Relaxed point defects in Li2SnHgZn2S6 (P-4)

Each is one defect in a periodic cell, named by the atoms that it adds and removes. Nearby atoms may have rearranged, and its site needn't be the most stable one. Unless it was free, the lattice is the bulk crystal's, which may come from another functional.

Zn in place of one S atom (Hg8Li16S47Sn8Zn17, charge -1, atomic moments summing to 0.6 μB), relaxed in r2SCAN:
96
Lattice="11.2199 0 0 0 11.2199 0 0 0 16.5837" pbc="T T T"
Li 8.389 8.379 0.034
Li 0.009 0.014 0.078
Li 2.73 8.365 0.06
S 9.447 4.281 1.089
S 6.921 1.354 1.384
S 6.881 6.968 1.391
S 9.894 9.74 1.417
S 4.175 9.819 1.424
S 1.341 6.891 1.475
S 1.266 1.595 1.568
S 4.11 4.137 1.684
Li 8.434 5.725 2.698
Sn 5.595 8.436 2.694
Li 2.725 11.177 2.738
Li 8.449 11.19 2.661
Sn 5.76 2.768 2.827
Sn 10.898 3.387 2.784
Sn 11.179 8.307 2.793
Li 2.802 5.797 2.946
Zn 2.517 2.893 2.996
S 9.557 1.532 4.114
S 7.223 9.618 4.114
S 7.174 4.152 4.228
S 1.483 9.702 4.198
S 4.18 1.533 4.288
S 9.892 6.933 4.299
S 4.151 7.205 4.274
Hg 0.934 4.811 5.184
Hg 11.168 0.14 5.38
Hg 5.769 11.077 5.55
Hg 5.636 5.634 5.599
Zn 8.565 8.311 5.591
Zn 8.476 2.789 5.724
Zn 2.783 3.036 5.678
Zn 2.751 8.451 5.742
S 9.849 4.207 6.924
S 1.503 1.483 6.974
S 1.445 7.056 7.002
S 7.148 7.088 7.039
S 9.781 9.799 6.972
S 7.098 1.452 7.064
S 4.214 4.198 7.129
S 4.154 9.789 7.057
Zn 11.216 2.839 8.206
Zn 8.523 5.588 8.245
Zn 0.029 8.424 8.205
Zn 2.805 0.047 8.293
Zn 5.662 2.806 8.32
Zn 2.787 5.695 8.297
Zn 5.639 8.417 8.272
Zn 8.465 11.211 8.295
S 4.149 1.505 9.588
S 9.786 1.503 9.554
S 1.473 4.133 9.552
S 7.152 4.134 9.572
S 4.166 7.129 9.585
S 9.777 7.124 9.555
S 7.099 9.745 9.565
S 1.483 9.751 9.553
Hg 0.014 0.002 10.984
Zn 2.78 2.818 10.962
Zn 8.454 2.798 10.977
Hg 5.634 5.593 10.97
Hg 11.21 5.604 10.982
Zn 2.805 8.437 10.962
Zn 8.425 8.41 10.957
Hg 5.614 11.21 11.001
S 1.485 1.508 12.434
S 7.138 1.472 12.414
S 4.082 4.138 12.397
S 9.716 4.131 12.445
S 1.49 7.119 12.406
S 7.098 7.122 12.404
S 4.1 9.74 12.436
S 9.73 9.724 12.409
Li 5.567 2.773 13.778
Sn 2.785 0.009 13.912
Li 11.192 2.81 13.902
Sn 2.779 5.622 13.892
Sn 8.375 5.62 13.904
Li 0.006 8.435 13.865
Li 5.599 8.41 13.884
Sn 8.424 11.186 13.911
S 6.865 4.253 15.085
S 9.785 7.03 15.138
S 4.203 1.398 15.18
S 9.806 1.356 15.205
S 1.366 4.265 15.195
S 4.164 7.007 15.196
S 6.989 9.84 15.204
S 1.379 9.867 15.217
Li 8.229 2.743 16.432
Li 2.715 2.761 16.525
Li 5.516 5.606 16.563
Li 11.09 5.618 16.577
Li 5.529 11.187 16.576

Zn in place of one Sn atom (Hg8Li16S48Sn7Zn17, charge -2), relaxed in r2SCAN:
96
Lattice="11.2199 0 0 0 11.2199 0 0 0 16.5837" pbc="T T T"
Li 5.631 5.612 0.01
Li 2.795 8.434 0.026
Li 8.421 8.395 0.026
Li 5.585 11.217 0.011
Li 0.061 0.046 0.102
Li 2.747 2.74 0.107
Li 8.467 2.868 0.109
Li 11.149 5.57 0.101
S 1.378 1.396 1.431
S 6.964 1.373 1.393
S 4.254 4.233 1.393
S 9.841 4.211 1.428
S 1.386 7.02 1.411
S 6.993 6.993 1.431
S 4.224 9.834 1.432
S 9.83 9.809 1.412
Zn -0.001 2.804 2.514
Li 2.735 0.048 2.702
Sn 5.608 2.803 2.67
Li 2.754 5.544 2.748
Li 8.48 5.555 2.701
Sn 5.608 8.413 2.684
Sn 11.218 8.415 2.697
Li 8.46 0.058 2.753
S 9.696 1.602 4.09
S 1.521 4.003 4.09
S 4.112 1.522 4.184
S 7.106 4.084 4.183
S 4.094 7.13 4.179
S 9.728 7.119 4.21
S 1.49 9.707 4.21
S 7.123 9.695 4.181
Hg 11.127 0.126 5.337
Hg 0.096 5.485 5.336
Hg 5.629 0.026 5.48
Hg 5.591 5.582 5.479
Zn 8.468 2.755 5.607
Zn 2.752 2.854 5.606
Zn 2.784 8.41 5.658
Zn 8.436 8.417 5.659
S 1.472 1.433 7.008
S 7.088 1.453 7.041
S 4.132 4.154 7.04
S 9.748 4.175 7.008
S 1.455 7.041 7.016
S 7.077 7.055 7.018
S 4.142 9.773 7.018
S 9.764 9.788 7.016
Zn 0 2.805 8.213
Zn -0.001 8.414 8.234
Zn 2.795 0.005 8.288
Zn 5.61 2.804 8.262
Zn 2.796 5.616 8.295
Zn 8.425 5.603 8.288
Zn 5.609 8.414 8.251
Zn 8.423 11.212 8.296
S 4.142 1.485 9.574
S 9.759 1.495 9.562
S 1.462 4.113 9.562
S 7.078 4.123 9.574
S 4.148 7.101 9.568
S 9.755 7.101 9.568
S 1.464 9.727 9.567
S 7.071 9.727 9.567
Hg 0.001 0.006 11.011
Zn 2.8 2.805 10.97
Zn 8.419 2.803 10.97
Hg -0.001 5.602 11.012
Hg 5.61 5.61 11.021
Zn 2.806 8.415 10.967
Zn 8.414 8.414 10.967
Hg 5.608 11.216 11.02
S 1.494 1.502 12.427
S 7.121 1.483 12.416
S 4.096 4.125 12.419
S 9.725 4.108 12.427
S 1.51 7.096 12.413
S 7.123 7.096 12.419
S 4.095 9.732 12.422
S 9.71 9.734 12.413
Li 5.609 2.803 13.845
Li 0 8.415 13.842
Sn 2.794 0.008 13.935
Sn 8.419 0 13.942
Li -0.001 2.805 13.926
Sn 2.798 5.609 13.943
Sn 8.424 5.601 13.935
Li 5.61 8.414 13.856
S 4.225 1.39 15.163
S 9.821 1.368 15.213
S 1.394 4.243 15.214
S 6.992 4.219 15.162
S 4.223 7.003 15.184
S 9.842 7 15.163
S 1.374 9.831 15.164
S 6.994 9.827 15.184

Sn in place of one S atom (Hg8Li16S47Sn9Zn16, charge -2), loosely relaxed in r2SCAN:
96
Lattice="11.2199 0 0 0 11.2199 0 0 0 16.5837" pbc="T T T"
Li 11.187 5.426 0.128
Li 8.567 2.883 0.163
Sn 1.321 1.455 0.622
S 6.985 1.393 1.372
S 1.385 7.001 1.361
S 4.233 9.834 1.377
S 4.37 4.299 1.491
S 7.021 6.98 1.496
S 9.805 9.738 1.504
S 9.643 4.448 1.632
Sn 11.105 2.87 2.635
Li 8.414 0.043 2.722
Sn 5.68 2.806 2.707
Li 2.784 5.615 2.701
Sn 0.006 8.326 2.712
Sn 5.611 8.438 2.662
Li 2.864 11.153 2.714
Li 8.302 5.708 2.998
S 4.064 1.541 4.123
S 4.06 7.177 4.149
S 9.578 1.561 4.215
S 1.488 4.186 4.162
S 1.472 9.745 4.15
S 7.084 9.763 4.164
S 7.054 4.089 4.296
S 9.742 7.154 4.289
Hg 11.133 0.062 5.448
Hg 5.576 0.055 5.532
Hg 5.499 5.66 5.536
Zn 2.76 2.884 5.587
Hg 0.029 5.575 5.608
Zn 2.776 8.465 5.644
Zn 8.399 8.498 5.646
Zn 8.37 2.802 5.743
S 1.433 1.509 6.924
S 4.085 4.178 7.019
S 1.475 7.117 7.045
S 7.064 7.102 6.954
S 4.11 9.803 7.007
S 9.725 9.823 7.016
S 7.024 1.459 7.087
S 9.711 4.176 7.059
Zn 2.754 0.096 8.229
Zn 5.606 8.423 8.243
Zn 11.214 2.81 8.275
Zn 5.566 2.86 8.315
Zn 2.781 5.632 8.346
Zn 8.367 5.671 8.298
Zn 11.186 8.46 8.277
Zn 8.407 0.021 8.356
S 4.057 1.53 9.513
S 7.026 4.227 9.539
S 4.184 7.094 9.527
S 9.734 7.106 9.528
S 7.067 9.713 9.534
S 1.421 9.868 9.462
S 9.766 1.504 9.564
S 1.427 4.136 9.558
Zn 2.797 8.51 10.771
Hg 5.607 0.04 10.944
Zn 8.376 2.858 10.899
Zn 2.782 2.829 10.99
Zn 8.419 8.41 10.973
Hg 0.013 5.664 11.098
Hg 11.119 11.119 11.114
Hg 5.481 5.539 11.188
S 6.948 1.645 12.183
S 1.461 7.339 12.161
S 4.154 9.689 12.294
S 9.789 4.037 12.442
S 7.132 7.046 12.413
S 9.606 9.723 12.44
S 1.455 1.486 12.455
S 3.939 4.136 12.477
Li 5.616 2.88 13.67
Li 11.186 8.383 13.661
Sn 2.867 11.174 13.759
Sn 8.459 5.563 13.876
Li 5.604 8.359 13.928
Sn 8.406 0.302 14.038
Sn 2.35 5.648 14.043
Li 0.091 2.729 14.255
S 4.424 1.221 14.997
S 1.556 9.664 15.019
S 4.217 6.834 15.132
S 9.954 6.879 15.148
S 7.092 4.133 15.168
S 7.102 9.74 15.167
S 10.342 1.325 15.981
S 1.506 3.649 16.005
Li 3.731 3.158 16.13
Li 10.878 10.343 16.137
Li 5.716 5.645 16.535
Li 2.959 8.316 16.511
Li 5.71 11.072 16.519
Li 8.416 8.303 16.555

Sn in place of one Li atom (Hg8Li15S48Sn9Zn16, charge +3), loosely relaxed in r2SCAN:
96
Lattice="11.2199 0 0 0 11.2199 0 0 0 16.5837" pbc="T T T"
Li 5.608 0.001 0.025
Li 5.607 5.611 0
Li 8.306 2.881 0.089
Li 2.909 8.341 0.088
S 1.36 1.406 1.407
S 6.975 1.395 1.398
S 4.22 4.215 1.404
S 9.839 4.221 1.366
S 1.377 7.001 1.365
S 6.996 7.006 1.404
S 4.241 9.826 1.399
S 9.857 9.814 1.406
Sn 5.608 2.819 2.689
Li 2.82 5.611 2.716
Li 8.396 5.61 2.716
Sn 5.609 8.403 2.689
Li 8.321 0.061 2.778
Sn 11.095 2.885 2.793
Sn 0.118 8.339 2.793
Li 2.9 11.158 2.783
S 1.492 4.082 4.149
S 4.096 1.521 4.162
S 9.708 1.472 4.195
S 7.113 4.104 4.167
S 4.103 7.117 4.167
S 9.725 7.137 4.15
S 1.508 9.747 4.194
S 7.121 9.7 4.161
Hg 5.609 0 5.518
Hg 5.608 5.61 5.542
Hg 11.218 5.61 5.587
Hg 11.218 0 5.651
Zn 2.816 2.801 5.653
Zn 8.369 2.804 5.655
Zn 2.848 8.417 5.655
Zn 8.402 8.42 5.653
S 7.073 1.442 7.021
S 1.491 1.468 7.037
S 9.727 4.149 7.006
S 4.125 4.158 7.02
S 1.49 7.071 7.006
S 7.093 7.062 7.02
S 4.144 9.778 7.022
S 9.725 9.753 7.038
Zn 2.817 0.002 8.313
Zn 8.398 -0.001 8.314
Zn 5.606 2.806 8.264
Zn 11.217 2.82 8.263
Zn 2.805 5.612 8.315
Zn 8.413 5.609 8.314
Zn 0.001 8.401 8.263
Zn 5.613 8.414 8.263
S 9.738 1.505 9.546
S 1.479 9.716 9.547
S 4.134 1.502 9.576
S 1.452 4.133 9.562
S 7.07 4.119 9.561
S 4.148 7.103 9.561
S 9.766 7.088 9.561
S 7.082 9.719 9.577
Hg 5.606 -0.001 10.946
Hg 11.218 0.001 10.878
Zn 2.8 2.845 10.952
Zn 8.415 2.819 10.951
Hg 5.609 5.61 10.998
Hg 11.217 5.608 11.018
Zn 2.802 8.401 10.951
Zn 8.417 8.376 10.952
S 1.457 1.5 12.393
S 7.121 1.49 12.435
S 4.113 4.108 12.42
S 9.705 4.106 12.422
S 1.51 7.113 12.422
S 7.103 7.114 12.419
S 4.095 9.729 12.436
S 9.758 9.722 12.394
Sn 2.882 0.116 13.782
Li 0.055 2.9 13.815
Li 11.158 8.318 13.811
Sn 8.334 11.105 13.785
Li 5.602 2.818 13.885
Sn 2.816 5.608 13.891
Sn 8.398 5.612 13.89
Li 5.613 8.401 13.887
S 4.205 1.374 15.22
S 9.802 1.374 15.18
S 1.396 4.24 15.187
S 7.005 4.222 15.178
S 4.209 6.999 15.179
S 9.818 6.98 15.186
S 1.414 9.849 15.18
S 7.011 9.847 15.22
Li 2.872 2.908 16.505
Li 11.217 5.611 16.549
Li 8.345 8.314 16.504
Sn 11.214 0 16.572

Sn in place of one Li atom (Hg8Li15S48Sn9Zn16, charge +1), relaxed in r2SCAN:
96
Lattice="11.2199 0 0 0 11.2199 0 0 0 16.5837" pbc="T T T"
Li 11.164 5.678 0.024
Li 2.804 8.411 0.012
Li 8.408 8.417 0
Li 5.655 11.16 0.031
S 6.984 1.406 1.407
S 9.852 4.195 1.403
S 1.383 6.994 1.411
S 7.008 7.015 1.411
S 4.227 9.827 1.411
S 9.821 9.807 1.411
S 1.211 1.201 1.615
S 4.406 4.393 1.611
Li 8.427 5.614 2.722
Sn 5.616 8.413 2.68
Sn 11.213 8.408 2.679
Li 8.406 11.207 2.725
Sn 5.721 2.813 2.795
Sn 11.114 2.791 2.792
Li 2.76 5.67 2.823
Li 2.858 11.146 2.83
S 4.138 1.528 4.184
S 1.477 4.076 4.181
S 4.117 7.146 4.198
S 9.716 7.117 4.17
S 1.493 9.677 4.197
S 7.114 9.705 4.169
S 9.649 1.478 4.251
S 7.184 4.127 4.251
Hg 5.602 5.628 5.543
Hg 11.208 5.627 5.54
Hg 0.012 11.197 5.544
Hg 5.626 11.197 5.542
Zn 2.807 2.804 5.646
Zn 8.415 8.413 5.636
Zn 8.416 2.805 5.736
Zn 2.806 8.413 5.67
S 1.481 1.457 7.015
S 4.129 4.153 7.015
S 1.477 7.054 7.029
S 7.098 7.065 7.021
S 4.133 9.773 7.03
S 9.73 9.762 7.021
S 7.072 1.44 7.051
S 9.759 4.169 7.053
Zn 2.806 0.011 8.305
Zn 0.01 2.803 8.272
Zn 5.6 2.806 8.27
Zn 2.805 5.599 8.307
Zn 8.414 5.617 8.323
Zn 5.619 8.415 8.255
Zn 11.212 8.414 8.255
Zn 8.415 11.212 8.323
S 4.158 7.082 9.531
S 1.453 9.747 9.529
S 4.143 1.49 9.566
S 9.762 1.488 9.556
S 1.468 4.119 9.567
S 7.066 4.122 9.553
S 9.751 7.11 9.562
S 7.078 9.72 9.562
Zn 8.412 2.805 10.937
Zn 2.806 8.417 10.872
Hg 5.63 0.01 10.991
Zn 2.806 2.804 10.956
Hg 5.634 5.626 10.999
Hg 11.198 5.599 10.99
Zn 8.414 8.414 10.972
Hg 11.195 11.2 10.999
S 1.466 7.179 12.333
S 4.142 9.657 12.342
S 1.519 1.466 12.398
S 7.134 1.485 12.391
S 4.091 4.141 12.399
S 9.689 4.126 12.385
S 7.108 7.108 12.42
S 9.718 9.722 12.42
Li 11.141 2.746 13.757
Li 5.679 2.853 13.771
Sn 2.79 5.715 13.779
Sn 2.81 11.115 13.789
Sn 8.413 5.617 13.898
Li 5.613 8.398 13.88
Li 11.213 8.427 13.877
Sn 8.413 11.212 13.9
S 1.197 4.405 14.942
S 4.374 1.228 14.983
S 9.825 1.38 15.172
S 7.007 4.227 15.173
S 4.187 6.971 15.181
S 9.801 7.014 15.176
S 1.416 9.849 15.183
S 7.014 9.825 15.177
Li 5.679 5.661 16.547
Sn 2.781 2.823 16.576
Li 8.415 2.803 16.573
Li 11.15 11.165 16.552

Sn in place of one Hg atom (Hg7Li16S48Sn9Zn16, charge +2), relaxed in r2SCAN:
96
Lattice="11.2199 0 0 0 11.2199 0 0 0 16.5837" pbc="T T T"
S 1.42 1.338 1.37
S 7.013 1.39 1.413
S 4.222 4.23 1.41
S 9.837 4.186 1.439
S 1.387 7.034 1.44
S 6.999 6.988 1.41
S 4.21 9.83 1.414
S 9.802 9.879 1.369
Sn 0.115 2.827 2.586
Sn 5.613 2.807 2.64
Sn 5.608 8.41 2.64
Sn 11.106 8.391 2.586
Li 2.838 0.009 2.727
Li 2.826 5.627 2.744
Li 8.395 5.591 2.743
Li 8.379 11.204 2.723
S 4.118 1.502 4.152
S 9.808 1.453 4.24
S 1.508 4.097 4.168
S 7.122 4.065 4.177
S 9.714 7.12 4.168
S 4.1 7.153 4.179
S 7.104 9.715 4.152
S 1.412 9.765 4.241
Hg 5.612 -0.001 5.504
Hg 0.002 5.609 5.523
Hg 5.612 5.608 5.512
Sn 0 -0.001 5.585
Zn 2.867 2.832 5.57
Zn 8.354 8.385 5.57
Zn 8.359 2.818 5.696
Zn 2.862 8.401 5.698
S 1.434 1.395 6.982
S 7.068 1.442 7.026
S 4.117 4.143 7.008
S 9.732 4.164 7.001
S 1.488 7.056 7.002
S 7.103 7.076 7.009
S 4.153 9.778 7.026
S 9.787 9.824 6.982
Zn 5.603 2.814 8.277
Zn 11.15 2.859 8.32
Zn 2.813 5.607 8.322
Zn 8.408 5.613 8.322
Zn 0.07 8.361 8.32
Zn 5.617 8.406 8.278
Zn 8.363 0.073 8.391
Zn 2.858 11.148 8.39
S 4.13 1.489 9.544
S 1.461 4.107 9.535
S 9.76 7.114 9.535
S 7.091 9.731 9.543
S 9.77 1.484 9.588
S 7.068 4.128 9.553
S 4.153 7.092 9.554
S 1.451 9.737 9.587
Hg 5.61 0 11.044
Zn 2.802 2.804 10.969
Zn 8.406 2.821 10.973
Hg 0.001 5.61 11.038
Zn 2.814 8.4 10.973
Zn 8.419 8.416 10.969
Hg 0.001 0 11.119
Hg 5.611 5.61 11.059
S 1.518 1.507 12.425
S 7.11 1.501 12.4
S 4.097 4.112 12.408
S 9.715 4.123 12.405
S 1.505 7.098 12.405
S 7.124 7.109 12.408
S 4.11 9.72 12.4
S 9.703 9.714 12.425
Sn 8.398 0.004 13.907
Li 0.002 2.818 13.863
Li 5.612 2.812 13.856
Sn 2.803 5.606 13.911
Sn 8.418 5.615 13.911
Li 0 8.404 13.863
Li 5.609 8.409 13.856
Sn 2.823 11.218 13.907
S 4.237 1.375 15.171
S 9.821 1.386 15.158
S 1.394 4.231 15.192
S 7.006 4.232 15.174
S 4.215 6.989 15.174
S 9.828 6.988 15.192
S 1.4 9.835 15.159
S 6.984 9.845 15.171
Li 0 0.001 16.509
Li 2.84 2.806 16.538
Li 8.409 2.794 16.544
Li 2.812 8.428 16.544
Li 8.38 8.411 16.537
Li 5.61 0.001 16.58
Li 0.002 5.611 16.573
Li 5.61 5.61 16.562

Sn in place of one Zn atom (Hg8Li16S48Sn9Zn15, charge +2), loosely relaxed in r2SCAN:
96
Lattice="11.2199 0 0 0 11.2199 0 0 0 16.5837" pbc="T T T"
Li 5.608 5.612 0.003
Li 2.811 8.409 -0.001
Li 8.41 8.421 -0.002
Li 5.614 11.218 0.002
S 1.39 1.373 1.391
S 7 1.383 1.399
S 4.226 4.224 1.399
S 9.832 4.234 1.391
S 1.387 6.979 1.39
S 6.997 6.993 1.4
S 4.226 9.836 1.399
S 9.834 9.851 1.391
Sn 0.001 2.805 2.605
Sn 5.613 2.803 2.635
Sn 0.001 8.414 2.606
Sn 5.611 8.415 2.643
Li 2.814 0.002 2.719
Li 2.819 5.613 2.718
Li 8.408 5.606 2.719
Li 8.403 11.216 2.72
S 9.712 1.538 4.148
S 1.512 4.069 4.147
S 9.703 7.145 4.146
S 1.518 9.683 4.145
S 4.116 1.512 4.168
S 7.107 4.097 4.168
S 4.098 7.134 4.165
S 7.124 9.694 4.165
Hg 0.138 5.745 5.322
Hg 11.09 11.087 5.329
Hg 5.599 5.623 5.468
Hg 5.625 11.206 5.47
Zn 2.864 2.847 5.589
Zn 8.359 2.762 5.59
Zn 2.818 8.419 5.637
Zn 8.405 8.41 5.638
S 1.475 1.401 6.963
S 7.089 1.452 7.023
S 4.131 4.158 7.023
S 9.747 4.211 6.959
S 1.477 7.067 7.019
S 7.081 7.053 7.008
S 4.141 9.775 7.008
S 9.745 9.763 7.02
Sn 0.002 2.803 8.259
Zn 5.609 2.805 8.265
Zn 2.859 5.661 8.264
Zn 0.001 8.415 8.259
Zn 5.611 8.415 8.257
Zn 8.361 11.169 8.264
Zn 8.361 5.661 8.365
Zn 2.859 11.169 8.363
S 9.771 1.442 9.625
S 4.147 1.485 9.561
S 7.072 4.125 9.56
S 1.452 4.168 9.624
S 4.161 7.095 9.564
S 9.762 7.103 9.557
S 1.462 9.725 9.555
S 7.062 9.734 9.564
Zn 2.857 2.75 11.017
Zn 8.365 2.86 11.016
Zn 2.821 8.414 10.958
Zn 8.401 8.414 10.959
Hg 5.615 5.626 11.065
Hg 5.606 11.203 11.065
Hg 11.102 5.747 11.211
Hg 0.122 11.083 11.208
S 1.518 1.506 12.448
S 7.117 1.488 12.408
S 4.105 4.122 12.409
S 9.703 4.105 12.447
S 1.539 7.121 12.43
S 7.123 7.107 12.418
S 4.098 9.722 12.417
S 9.683 9.709 12.429
Sn 8.408 0.011 13.945
Li 0.002 2.806 13.889
Li 5.611 2.805 13.857
Sn 2.815 5.6 13.946
Li 0.001 8.416 13.878
Li 5.61 8.415 13.861
Sn 8.391 5.621 13.956
Sn 2.83 11.209 13.955
S 4.239 1.39 15.185
S 9.83 1.391 15.184
S 1.393 4.22 15.186
S 6.983 4.221 15.186
S 4.231 6.994 15.18
S 9.83 6.997 15.184
S 1.391 9.833 15.185
S 6.991 9.837 15.178
Li 0 0.001 16.567
Li 2.813 2.801 16.582
Li 8.409 2.808 16.58
Li -0.001 5.609 16.568

Zn in place of one Li atom (Hg16Li31S96Sn16Zn33, charge +1), relaxed in r2SCAN:
192
Lattice="11.2199 11.2199 0 -11.2199 11.2199 0 0 0 16.5837" pbc="T T T"
Zn -0.001 -0.001 0.001
Li 5.609 5.61 0.004
Li -8.383 8.406 0.018
Li -2.81 8.423 0
Li 2.796 8.411 0
Li -5.596 11.217 0.002
Li -0.002 11.22 -0.001
Li 5.592 11.223 0.002
Li -2.799 14.029 0
Li 2.807 14.017 0
Li 8.379 14.035 0.02
S 1.335 1.369 1.361
S -1.389 4.218 1.381
S -4.234 7 1.4
S 1.373 6.997 1.409
S 6.995 7.005 1.41
S -6.982 9.831 1.4
S -1.382 9.831 1.404
S 4.225 9.825 1.402
S -4.227 12.613 1.401
S 1.38 12.607 1.404
S 6.98 12.607 1.4
S -6.997 15.434 1.411
S -1.376 15.441 1.41
S 4.232 15.438 1.4
S 1.387 18.22 1.38
S -1.337 21.069 1.362
Sn -0.052 2.809 2.685
Li -2.813 5.613 2.723
Li 2.799 5.611 2.723
Sn -5.604 8.413 2.671
Sn -0.002 8.42 2.67
Sn 5.598 8.409 2.67
Li -8.391 11.212 2.714
Li -2.804 11.222 2.724
Li 2.802 11.218 2.724
Li 8.39 11.224 2.713
Sn -5.6 14.029 2.669
Sn 0.001 14.019 2.67
Sn 5.603 14.025 2.671
Li -2.801 16.829 2.723
Li 2.812 16.826 2.722
Sn 0.051 19.629 2.686
S 1.486 4.067 4.144
S -1.488 18.371 4.145
S -7.107 7.123 4.165
S -1.504 7.12 4.162
S 4.104 7.119 4.17
S -9.709 9.73 4.165
S -4.109 9.705 4.166
S 1.497 9.709 4.169
S 7.11 9.708 4.156
S -7.112 12.73 4.156
S -1.499 12.73 4.17
S 4.107 12.734 4.167
S 9.708 12.709 4.165
S -4.106 15.319 4.17
S 1.503 15.319 4.162
S 7.106 15.316 4.164
Hg -5.61 5.609 5.543
Hg -0.006 5.616 5.53
Hg 5.609 5.609 5.532
Hg -5.608 11.219 5.529
Hg -0.001 11.219 5.538
Hg 5.606 11.218 5.529
Hg 0.005 16.821 5.531
Hg -0.002 -0.001 5.57
Zn -8.401 8.413 5.636
Zn -2.804 8.413 5.635
Zn 2.8 8.418 5.633
Zn 8.406 8.423 5.631
Zn -8.408 14.016 5.63
Zn -2.802 14.021 5.633
Zn 2.803 14.027 5.635
Zn 8.399 14.026 5.635
S -1.486 4.147 7.011
S 4.119 4.149 7.016
S -4.128 7.066 7.024
S 1.482 7.059 7.014
S -7.094 9.768 7.02
S -1.49 9.761 7.024
S 4.128 9.761 7.017
S 9.731 9.759 7.023
S -9.733 12.68 7.023
S -4.131 12.677 7.017
S 1.488 12.678 7.023
S 7.092 12.67 7.018
S -1.485 15.38 7.015
S 4.125 15.374 7.025
S -4.121 18.289 7.015
S 1.484 18.292 7.012
Zn -0.002 2.81 8.262
Zn -2.805 5.608 8.317
Zn 2.803 5.609 8.313
Zn -5.611 8.415 8.267
Zn -0.003 8.412 8.261
Zn 5.611 8.415 8.262
Zn -8.411 11.22 8.317
Zn -2.808 11.221 8.318
Zn 2.806 11.219 8.317
Zn 8.408 11.219 8.316
Zn -5.613 14.023 8.262
Zn 0.001 14.027 8.261
Zn 5.61 14.024 8.266
Zn -2.805 16.83 8.314
Zn 2.803 16.832 8.319
Zn 0 19.629 8.263
S -1.463 1.488 9.558
S 1.45 4.126 9.561
S -7.071 7.1 9.568
S -1.459 7.09 9.564
S 4.152 7.094 9.557
S -4.161 9.736 9.567
S 1.457 9.731 9.556
S 7.072 9.734 9.569
S -7.074 12.704 9.569
S -1.459 12.709 9.557
S 4.159 12.704 9.567
S -4.154 15.345 9.557
S 1.457 15.349 9.564
S 7.069 15.339 9.566
S -1.453 18.313 9.562
S 1.46 20.951 9.559
Hg -0.002 -0.001 11.004
Zn -2.798 2.813 10.958
Zn 2.805 2.82 10.951
Hg -5.611 5.609 11.044
Hg -0.001 5.613 11.047
Hg 5.608 5.608 11.033
Zn -2.803 8.418 10.955
Zn 2.806 8.416 10.951
Hg -5.602 11.226 11.044
Hg -0.001 11.219 11.038
Hg 5.599 11.211 11.044
Zn -2.807 14.022 10.951
Zn 2.8 14.02 10.955
Hg -0.002 16.825 11.048
Zn -2.809 19.619 10.951
Zn 2.795 19.626 10.96
S 1.487 1.511 12.417
S -1.513 4.111 12.428
S 4.095 4.114 12.418
S -4.102 7.114 12.413
S 1.513 7.11 12.416
S -7.156 9.736 12.438
S -1.512 9.724 12.413
S 4.097 9.718 12.421
S -4.101 12.722 12.42
S 1.509 12.716 12.413
S 7.151 12.705 12.438
S -1.517 15.33 12.417
S 4.098 15.326 12.412
S -4.099 18.324 12.417
S 1.509 18.329 12.428
S -1.491 20.929 12.417
Li -0.001 2.828 13.875
Sn -2.813 5.621 13.914
Sn 2.803 5.615 13.912
Li -5.611 8.421 13.861
Li -0.004 8.417 13.861
Li 5.604 8.406 13.863
Sn -2.801 11.221 13.914
Sn 2.797 11.218 13.914
Sn 8.407 11.167 13.897
Sn -8.413 11.273 13.897
Li -5.608 14.033 13.862
Li 0 14.023 13.861
Li 5.607 14.019 13.862
Sn -2.808 16.824 13.912
Sn 2.809 16.818 13.915
Li -0.008 19.61 13.872
S -4.216 4.222 15.175
S 1.387 4.237 15.185
S -1.398 6.996 15.183
S 4.216 6.987 15.185
S -4.223 9.844 15.175
S 1.387 9.837 15.181
S 6.999 9.829 15.204
S -9.853 9.884 15.224
S -7.003 12.61 15.204
S -1.39 12.602 15.181
S 4.219 12.595 15.175
S 9.848 12.554 15.225
S 1.393 15.444 15.183
S -4.22 15.451 15.185
S -1.391 18.202 15.186
S 4.212 18.218 15.175
Li 2.813 2.839 16.565
Li -5.612 5.61 16.577
Li 0.001 5.627 16.578
Li -0.004 16.813 16.578
Li -2.816 19.603 16.566
